Relaxed structures from a DFT study of AlCl3 adsorbed on Cu(100), with half a layer of Cl in fourfold hollows (c(2×2))

They can include metastable forms and reference structures, such as a clean host or a free molecule. Learned potentials proposed many of the starting structures, and made any amorphous part.

A slab (AlCl11Cu64), relaxed in r2SCAN+rVV10 with the first 32 atoms held:
76
Lattice="10.07 0 0 0 10.07 0 0 0 28" pbc="T T F"
Cu 1.259 1.259 5
Cu 3.776 1.259 5
Cu 6.294 1.259 5
Cu 8.811 1.259 5
Cu 1.259 3.776 5
Cu 3.776 3.776 5
Cu 6.294 3.776 5
Cu 8.811 3.776 5
Cu 1.259 6.294 5
Cu 3.776 6.294 5
Cu 6.294 6.294 5
Cu 8.811 6.294 5
Cu 1.259 8.811 5
Cu 3.776 8.811 5
Cu 6.294 8.811 5
Cu 8.811 8.811 5
Cu 0 0 6.78
Cu 2.518 0 6.78
Cu 5.035 0 6.78
Cu 7.553 0 6.78
Cu 0 2.518 6.78
Cu 2.518 2.518 6.78
Cu 5.035 2.518 6.78
Cu 7.553 2.518 6.78
Cu 0 5.035 6.78
Cu 2.518 5.035 6.78
Cu 5.035 5.035 6.78
Cu 7.553 5.035 6.78
Cu 0 7.553 6.78
Cu 2.518 7.553 6.78
Cu 5.035 7.553 6.78
Cu 7.553 7.553 6.78
Cu 1.255 1.265 8.578
Cu 3.778 1.258 8.57
Cu 6.296 1.261 8.581
Cu 8.811 1.259 8.568
Cu 1.262 3.776 8.57
Cu 3.778 3.774 8.583
Cu 6.294 3.776 8.568
Cu 8.813 3.778 8.585
Cu 1.251 6.286 8.575
Cu 3.778 6.293 8.567
Cu 6.3 6.29 8.577
Cu 8.811 6.297 8.57
Cu 1.258 8.813 8.567
Cu 3.776 8.811 8.603
Cu 6.293 8.813 8.57
Cu 8.809 8.813 8.583
Cu 2.51 7.545 10.345
Cu 2.512 0.002 10.358
Cu 5.038 0.003 10.369
Cu 7.553 0 10.372
Cu 10.068 0.001 10.366
Cu 0.003 2.519 10.367
Cu 2.522 2.517 10.371
Cu 5.035 2.518 10.372
Cu 7.557 2.522 10.364
Cu 0.006 5.042 10.371
Cu 2.521 5.033 10.368
Cu 5.036 5.033 10.366
Cu 7.554 5.038 10.367
Cu 5.037 7.547 10.358
Cu 7.552 7.557 10.372
Cu 10.068 7.555 10.368
Cl 1.254 1.249 11.995
Cl 6.314 1.277 11.994
Cl 3.774 3.782 12.005
Cl 8.827 3.794 12.008
Cl 1.288 6.322 12.003
Cl 6.282 6.291 11.994
Cl 8.818 8.807 12.006
Cl 3.812 8.849 12.139
Al 4.179 9.224 14.52
Cl 3.707 1.194 14.633
Cl 6.212 8.727 14.646
Cl 2.782 7.849 15.248

A slab (AlCl11Cu64), relaxed in r2SCAN+rVV10 with the first 32 atoms held:
76
Lattice="10.07 0 0 0 10.07 0 0 0 28" pbc="T T F"
Cu 1.259 1.259 5
Cu 3.776 1.259 5
Cu 6.294 1.259 5
Cu 8.811 1.259 5
Cu 1.259 3.776 5
Cu 3.776 3.776 5
Cu 6.294 3.776 5
Cu 8.811 3.776 5
Cu 1.259 6.294 5
Cu 3.776 6.294 5
Cu 6.294 6.294 5
Cu 8.811 6.294 5
Cu 1.259 8.811 5
Cu 3.776 8.811 5
Cu 6.294 8.811 5
Cu 8.811 8.811 5
Cu 0 0 6.78
Cu 2.518 0 6.78
Cu 5.035 0 6.78
Cu 7.553 0 6.78
Cu 0 2.518 6.78
Cu 2.518 2.518 6.78
Cu 5.035 2.518 6.78
Cu 7.553 2.518 6.78
Cu 0 5.035 6.78
Cu 2.518 5.035 6.78
Cu 5.035 5.035 6.78
Cu 7.553 5.035 6.78
Cu 0 7.553 6.78
Cu 2.518 7.553 6.78
Cu 5.035 7.553 6.78
Cu 7.553 7.553 6.78
Cu 1.263 1.265 8.577
Cu 3.777 1.259 8.568
Cu 6.292 1.261 8.581
Cu 8.81 1.258 8.57
Cu 1.256 3.776 8.57
Cu 3.775 3.778 8.585
Cu 6.294 3.776 8.568
Cu 8.81 3.774 8.583
Cu 1.267 6.286 8.575
Cu 3.777 6.297 8.57
Cu 6.288 6.29 8.578
Cu 8.81 6.293 8.567
Cu 1.26 8.813 8.567
Cu 3.779 8.813 8.583
Cu 6.295 8.813 8.57
Cu 8.812 8.811 8.603
Cu 0.008 7.545 10.344
Cu 0.006 0.002 10.358
Cu 2.521 0.001 10.366
Cu 5.035 0 10.372
Cu 7.551 0.003 10.369
Cu 2.515 2.519 10.367
Cu 5.031 2.522 10.365
Cu 7.553 2.518 10.372
Cu 10.066 2.517 10.372
Cu 2.512 5.041 10.371
Cu 5.034 5.038 10.367
Cu 7.552 5.033 10.366
Cu 10.068 5.033 10.368
Cu 7.551 7.547 10.358
Cu 2.52 7.555 10.368
Cu 5.036 7.557 10.372
Cl 1.263 1.247 11.994
Cl 6.276 1.278 11.994
Cl 3.76 3.792 12.008
Cl 8.816 3.781 12.006
Cl 1.23 6.323 12.002
Cl 6.305 6.289 11.995
Cl 3.771 8.808 12.005
Cl 8.775 8.846 12.139
Al 8.401 9.21 14.521
Cl 8.898 1.174 14.648
Cl 6.359 8.744 14.635
Cl 9.772 7.809 15.247

A slab (Cl8Cu64), relaxed in r2SCAN+rVV10 with the first 32 atoms held:
72
Lattice="10.07 0 0 0 10.07 0 0 0 24" pbc="T T F"
Cu 1.259 1.259 5
Cu 3.776 1.259 5
Cu 6.294 1.259 5
Cu 8.811 1.259 5
Cu 1.259 3.776 5
Cu 3.776 3.776 5
Cu 6.294 3.776 5
Cu 8.811 3.776 5
Cu 1.259 6.294 5
Cu 3.776 6.294 5
Cu 6.294 6.294 5
Cu 8.811 6.294 5
Cu 1.259 8.811 5
Cu 3.776 8.811 5
Cu 6.294 8.811 5
Cu 8.811 8.811 5
Cu 0 0 6.78
Cu 2.518 0 6.78
Cu 5.035 0 6.78
Cu 7.553 0 6.78
Cu 0 2.518 6.78
Cu 2.518 2.518 6.78
Cu 5.035 2.518 6.78
Cu 7.553 2.518 6.78
Cu 0 5.035 6.78
Cu 2.518 5.035 6.78
Cu 5.035 5.035 6.78
Cu 7.553 5.035 6.78
Cu 0 7.553 6.78
Cu 2.518 7.553 6.78
Cu 5.035 7.553 6.78
Cu 7.553 7.553 6.78
Cu 1.259 1.259 8.582
Cu 3.777 1.258 8.566
Cu 6.295 1.259 8.582
Cu 8.812 1.259 8.567
Cu 1.259 3.776 8.567
Cu 3.777 3.776 8.581
Cu 6.294 3.776 8.567
Cu 8.812 3.776 8.58
Cu 1.259 6.293 8.582
Cu 3.777 6.293 8.566
Cu 6.295 6.293 8.582
Cu 8.812 6.294 8.567
Cu 1.26 8.811 8.566
Cu 3.777 8.811 8.581
Cu 6.295 8.811 8.566
Cu 8.812 8.811 8.581
Cu 0.001 -0.001 10.362
Cu 5.036 -0.001 10.361
Cu 7.554 0 10.363
Cu 0.002 2.516 10.364
Cu 2.519 2.517 10.363
Cu 5.036 2.517 10.363
Cu 7.553 2.517 10.364
Cu 0.001 5.034 10.364
Cu 2.518 5.034 10.363
Cu 5.036 5.035 10.363
Cu 7.554 5.034 10.363
Cu 0.001 7.552 10.363
Cu 2.519 7.552 10.361
Cu 5.036 7.552 10.361
Cu 7.553 7.552 10.363
Cu 2.519 10.069 10.361
Cl 1.267 1.251 12.014
Cl 6.293 1.256 12.014
Cl 3.779 3.776 12.014
Cl 8.818 3.77 12.013
Cl 1.262 6.295 12.014
Cl 6.298 6.29 12.014
Cl 3.782 8.806 12.012
Cl 8.812 8.809 12.014

A slab (AlCl11Cu64), relaxed in rev-vdW-DF2 with the first 32 atoms held:
76
Lattice="10.204 0 0 0 10.204 0 0 0 28.3724" pbc="T T F"
Cu 1.276 1.276 5.066
Cu 3.826 1.276 5.066
Cu 6.378 1.276 5.066
Cu 8.928 1.276 5.066
Cu 1.276 3.826 5.066
Cu 3.826 3.826 5.066
Cu 6.378 3.826 5.066
Cu 8.928 3.826 5.066
Cu 1.276 6.378 5.066
Cu 3.826 6.378 5.066
Cu 6.378 6.378 5.066
Cu 8.928 6.378 5.066
Cu 1.276 8.928 5.066
Cu 3.826 8.928 5.066
Cu 6.378 8.928 5.066
Cu 8.928 8.928 5.066
Cu 0 0 6.87
Cu 2.551 0 6.87
Cu 5.102 0 6.87
Cu 7.653 0 6.87
Cu 0 2.551 6.87
Cu 2.551 2.551 6.87
Cu 5.102 2.551 6.87
Cu 7.653 2.551 6.87
Cu 0 5.102 6.87
Cu 2.551 5.102 6.87
Cu 5.102 5.102 6.87
Cu 7.653 5.102 6.87
Cu 0 7.653 6.87
Cu 2.551 7.653 6.87
Cu 5.102 7.653 6.87
Cu 7.653 7.653 6.87
Cu 1.285 1.267 8.684
Cu 3.827 1.279 8.681
Cu 6.371 1.272 8.687
Cu 8.927 1.274 8.677
Cu 1.277 3.828 8.677
Cu 3.829 3.828 8.694
Cu 6.378 3.828 8.681
Cu 8.929 3.826 8.712
Cu 1.28 6.384 8.687
Cu 3.827 6.378 8.679
Cu 6.375 6.381 8.69
Cu 8.927 6.377 8.681
Cu 1.273 8.928 8.681
Cu 3.825 8.931 8.695
Cu 6.377 8.929 8.679
Cu 8.927 8.927 8.694
Cu 2.544 0.007 10.498
Cu 5.1 0.004 10.495
Cu 0.009 2.543 10.468
Cu 7.651 2.545 10.483
Cu 2.554 2.554 10.496
Cu 5.103 2.556 10.499
Cu 0.007 5.104 10.483
Cu 2.554 5.103 10.494
Cu 5.102 5.103 10.499
Cu 7.65 5.106 10.494
Cu 2.547 7.655 10.495
Cu 5.097 7.658 10.492
Cu 7.652 7.653 10.499
Cu 10.2 7.652 10.499
Cu 7.652 10.202 10.494
Cu 10.201 10.202 10.496
Cl 1.243 1.308 12.144
Cl 6.389 1.271 12.136
Cl 3.821 3.823 12.148
Cl 1.281 6.367 12.136
Cl 6.353 6.403 12.134
Cl 8.932 8.935 12.147
Cl 3.806 8.949 12.15
Cl 8.884 3.871 12.275
Al 8.52 4.236 14.691
Cl 6.471 3.747 14.807
Cl 9.007 6.285 14.806
Cl 9.923 2.834 15.393

A slab (AlCl11Cu64), relaxed in vdW-DF2 with the first 32 atoms held:
76
Lattice="10.6168 0 0 0 10.6168 0 0 0 29.5204" pbc="T T F"
Cu 1.327 1.327 5.272
Cu 3.981 1.327 5.272
Cu 6.636 1.327 5.272
Cu 9.289 1.327 5.272
Cu 1.327 3.981 5.272
Cu 3.981 3.981 5.272
Cu 6.636 3.981 5.272
Cu 9.289 3.981 5.272
Cu 1.327 6.636 5.272
Cu 3.981 6.636 5.272
Cu 6.636 6.636 5.272
Cu 9.289 6.636 5.272
Cu 1.327 9.289 5.272
Cu 3.981 9.289 5.272
Cu 6.636 9.289 5.272
Cu 9.289 9.289 5.272
Cu 0 0 7.148
Cu 2.655 0 7.148
Cu 5.308 0 7.148
Cu 7.963 0 7.148
Cu 0 2.655 7.148
Cu 2.655 2.655 7.148
Cu 5.308 2.655 7.148
Cu 7.963 2.655 7.148
Cu 0 5.308 7.148
Cu 2.655 5.308 7.148
Cu 5.308 5.308 7.148
Cu 7.963 5.308 7.148
Cu 0 7.963 7.148
Cu 2.655 7.963 7.148
Cu 5.308 7.963 7.148
Cu 7.963 7.963 7.148
Cu 1.342 1.312 9.031
Cu 3.981 1.337 9.044
Cu 6.625 1.319 9.036
Cu 9.284 1.32 9.035
Cu 1.335 3.988 9.035
Cu 3.985 3.985 9.048
Cu 6.631 3.984 9.042
Cu 1.335 6.646 9.036
Cu 3.979 6.636 9.041
Cu 6.637 6.634 9.036
Cu 9.287 6.641 9.042
Cu 1.317 9.29 9.044
Cu 3.982 9.29 9.04
Cu 6.636 9.293 9.041
Cu 9.286 9.286 9.048
Cu 9.294 3.977 9.061
Cu 0.003 -0.001 10.92
Cu 2.634 0.021 10.896
Cu 5.303 0.003 10.915
Cu 7.965 2.645 10.888
Cu 2.655 2.652 10.92
Cu 5.304 2.669 10.915
Cu 10.612 2.66 10.856
Cu 0.01 5.307 10.888
Cu 2.656 5.32 10.911
Cu 5.32 5.313 10.923
Cu 7.957 5.315 10.894
Cu 2.652 7.968 10.915
Cu 5.286 7.986 10.886
Cu 7.959 7.951 10.923
Cu 10.603 7.968 10.915
Cu 7.952 10.615 10.911
Cl 6.627 1.356 12.624
Cl 1.169 1.485 12.641
Cl 3.944 4.003 12.635
Cl 1.299 6.645 12.624
Cl 6.49 6.782 12.627
Cl 9.269 9.328 12.635
Cl 3.844 9.428 12.647
Cl 9.128 4.144 12.791
Al 8.713 4.559 15.241
Cl 6.648 4.062 15.324
Cl 9.21 6.624 15.323
Cl 10.111 3.161 16

A slab (Cl8Cu64), relaxed in rev-vdW-DF2 with the first 32 atoms held:
72
Lattice="10.204 0 0 0 10.204 0 0 0 28.3724" pbc="T T F"
Cu 1.276 1.276 5.066
Cu 3.826 1.276 5.066
Cu 6.378 1.276 5.066
Cu 8.928 1.276 5.066
Cu 1.276 3.826 5.066
Cu 3.826 3.826 5.066
Cu 6.378 3.826 5.066
Cu 8.928 3.826 5.066
Cu 1.276 6.378 5.066
Cu 3.826 6.378 5.066
Cu 6.378 6.378 5.066
Cu 8.928 6.378 5.066
Cu 1.276 8.928 5.066
Cu 3.826 8.928 5.066
Cu 6.378 8.928 5.066
Cu 8.928 8.928 5.066
Cu 0 0 6.87
Cu 2.551 0 6.87
Cu 5.102 0 6.87
Cu 7.653 0 6.87
Cu 0 2.551 6.87
Cu 2.551 2.551 6.87
Cu 5.102 2.551 6.87
Cu 7.653 2.551 6.87
Cu 0 5.102 6.87
Cu 2.551 5.102 6.87
Cu 5.102 5.102 6.87
Cu 7.653 5.102 6.87
Cu 0 7.653 6.87
Cu 2.551 7.653 6.87
Cu 5.102 7.653 6.87
Cu 7.653 7.653 6.87
Cu 1.275 1.276 8.695
Cu 3.826 1.277 8.681
Cu 6.378 1.276 8.695
Cu 8.929 1.276 8.68
Cu 1.276 3.826 8.681
Cu 3.826 3.827 8.696
Cu 6.377 3.827 8.681
Cu 8.928 3.827 8.696
Cu 1.276 6.378 8.695
Cu 3.826 6.378 8.681
Cu 6.378 6.378 8.695
Cu 8.928 6.377 8.681
Cu 1.276 8.929 8.681
Cu 3.826 8.928 8.695
Cu 6.378 8.929 8.681
Cu 8.929 8.928 8.695
Cu 0.001 0 10.498
Cu 2.551 0.001 10.497
Cu 5.102 0.001 10.497
Cu 7.653 0 10.497
Cu 0 2.551 10.497
Cu 2.551 2.551 10.497
Cu 5.102 2.552 10.498
Cu 7.653 2.55 10.497
Cu 0 5.102 10.497
Cu 2.551 5.102 10.498
Cu 5.102 5.103 10.498
Cu 7.653 5.102 10.499
Cu -0.001 7.652 10.498
Cu 2.55 7.653 10.498
Cu 5.101 7.654 10.497
Cu 7.652 7.653 10.497
Cl 1.275 1.276 12.164
Cl 6.378 1.276 12.164
Cl 3.826 3.827 12.165
Cl 8.927 3.828 12.165
Cl 1.276 6.379 12.165
Cl 6.377 6.379 12.165
Cl 3.826 8.93 12.165
Cl 8.928 8.929 12.163

A slab (Cl8Cu64), relaxed in vdW-DF2 with the first 32 atoms held:
72
Lattice="10.6168 0 0 0 10.6168 0 0 0 29.5204" pbc="T T F"
Cu 1.327 1.327 5.272
Cu 3.981 1.327 5.272
Cu 6.636 1.327 5.272
Cu 9.289 1.327 5.272
Cu 1.327 3.981 5.272
Cu 3.981 3.981 5.272
Cu 6.636 3.981 5.272
Cu 9.289 3.981 5.272
Cu 1.327 6.636 5.272
Cu 3.981 6.636 5.272
Cu 6.636 6.636 5.272
Cu 9.289 6.636 5.272
Cu 1.327 9.289 5.272
Cu 3.981 9.289 5.272
Cu 6.636 9.289 5.272
Cu 9.289 9.289 5.272
Cu 0 0 7.148
Cu 2.655 0 7.148
Cu 5.308 0 7.148
Cu 7.963 0 7.148
Cu 0 2.655 7.148
Cu 2.655 2.655 7.148
Cu 5.308 2.655 7.148
Cu 7.963 2.655 7.148
Cu 0 5.308 7.148
Cu 2.655 5.308 7.148
Cu 5.308 5.308 7.148
Cu 7.963 5.308 7.148
Cu 0 7.963 7.148
Cu 2.655 7.963 7.148
Cu 5.308 7.963 7.148
Cu 7.963 7.963 7.148
Cu 1.327 1.327 9.041
Cu 3.981 1.328 9.04
Cu 6.636 1.327 9.041
Cu 9.29 1.327 9.039
Cu 1.327 3.981 9.04
Cu 3.981 3.982 9.041
Cu 6.635 3.982 9.04
Cu 9.29 3.982 9.042
Cu 1.327 6.636 9.041
Cu 3.982 6.636 9.04
Cu 6.636 6.636 9.041
Cu 9.29 6.635 9.04
Cu 1.328 9.29 9.04
Cu 3.981 9.289 9.041
Cu 6.636 9.29 9.04
Cu 9.29 9.289 9.04
Cu 0.001 0 10.903
Cu 2.654 0 10.904
Cu 5.309 0 10.903
Cu 7.963 0 10.903
Cu -0.001 2.654 10.904
Cu 2.653 2.655 10.904
Cu 5.308 2.655 10.904
Cu 7.962 2.654 10.904
Cu 0 5.308 10.904
Cu 2.655 5.309 10.904
Cu 5.308 5.309 10.904
Cu 7.963 5.309 10.904
Cu 0 7.962 10.904
Cu 2.654 7.963 10.905
Cu 5.308 7.964 10.904
Cu 7.963 7.962 10.904
Cl 1.327 1.325 12.645
Cl 6.635 1.327 12.646
Cl 3.98 3.983 12.646
Cl 9.288 3.982 12.646
Cl 1.327 6.635 12.646
Cl 6.636 6.636 12.646
Cl 3.982 9.291 12.646
Cl 9.29 9.291 12.644

A slab (Cl8Cu64), relaxed in vdW-DF2 with the first 32 atoms held:
72
Lattice="10.6168 0 0 0 10.6168 0 0 0 29.5204" pbc="T T F"
Cu 1.327 1.327 5.272
Cu 3.981 1.327 5.272
Cu 6.636 1.327 5.272
Cu 9.289 1.327 5.272
Cu 1.327 3.981 5.272
Cu 3.981 3.981 5.272
Cu 6.636 3.981 5.272
Cu 9.289 3.981 5.272
Cu 1.327 6.636 5.272
Cu 3.981 6.636 5.272
Cu 6.636 6.636 5.272
Cu 9.289 6.636 5.272
Cu 1.327 9.289 5.272
Cu 3.981 9.289 5.272
Cu 6.636 9.289 5.272
Cu 9.289 9.289 5.272
Cu 0 0 7.148
Cu 2.655 0 7.148
Cu 5.308 0 7.148
Cu 7.963 0 7.148
Cu 0 2.655 7.148
Cu 2.655 2.655 7.148
Cu 5.308 2.655 7.148
Cu 7.963 2.655 7.148
Cu 0 5.308 7.148
Cu 2.655 5.308 7.148
Cu 5.308 5.308 7.148
Cu 7.963 5.308 7.148
Cu 0 7.963 7.148
Cu 2.655 7.963 7.148
Cu 5.308 7.963 7.148
Cu 7.963 7.963 7.148
Cu 1.326 1.328 9.042
Cu 3.983 1.326 9.04
Cu 6.634 1.329 9.042
Cu 9.292 1.326 9.04
Cu 1.329 3.98 9.04
Cu 3.98 3.983 9.042
Cu 6.638 3.98 9.04
Cu 9.289 3.982 9.043
Cu 1.326 6.638 9.042
Cu 3.983 6.635 9.04
Cu 6.635 6.637 9.042
Cu 9.291 6.634 9.04
Cu 1.329 9.289 9.04
Cu 3.981 9.291 9.043
Cu 6.637 9.288 9.04
Cu 9.288 9.292 9.042
Cu 5.308 0.002 10.906
Cu 10.616 0.001 10.906
Cu 0.006 2.649 10.903
Cu 5.316 2.647 10.901
Cu 2.654 2.656 10.906
Cu 7.962 2.655 10.906
Cu 0 5.31 10.906
Cu 2.662 5.301 10.901
Cu 5.307 5.309 10.906
Cu 7.969 5.303 10.903
Cu 0.008 7.955 10.901
Cu 2.653 7.963 10.906
Cu 5.314 7.957 10.903
Cu 7.962 7.964 10.906
Cu 2.66 10.611 10.903
Cu 7.97 10.609 10.901
Cl 1.366 1.289 12.648
Cl 6.696 1.268 12.649
Cl 4.042 3.921 12.649
Cl 9.329 3.943 12.648
Cl 1.387 6.576 12.649
Cl 6.675 6.597 12.648
Cl 9.35 9.23 12.649
Cl 4.021 9.251 12.648
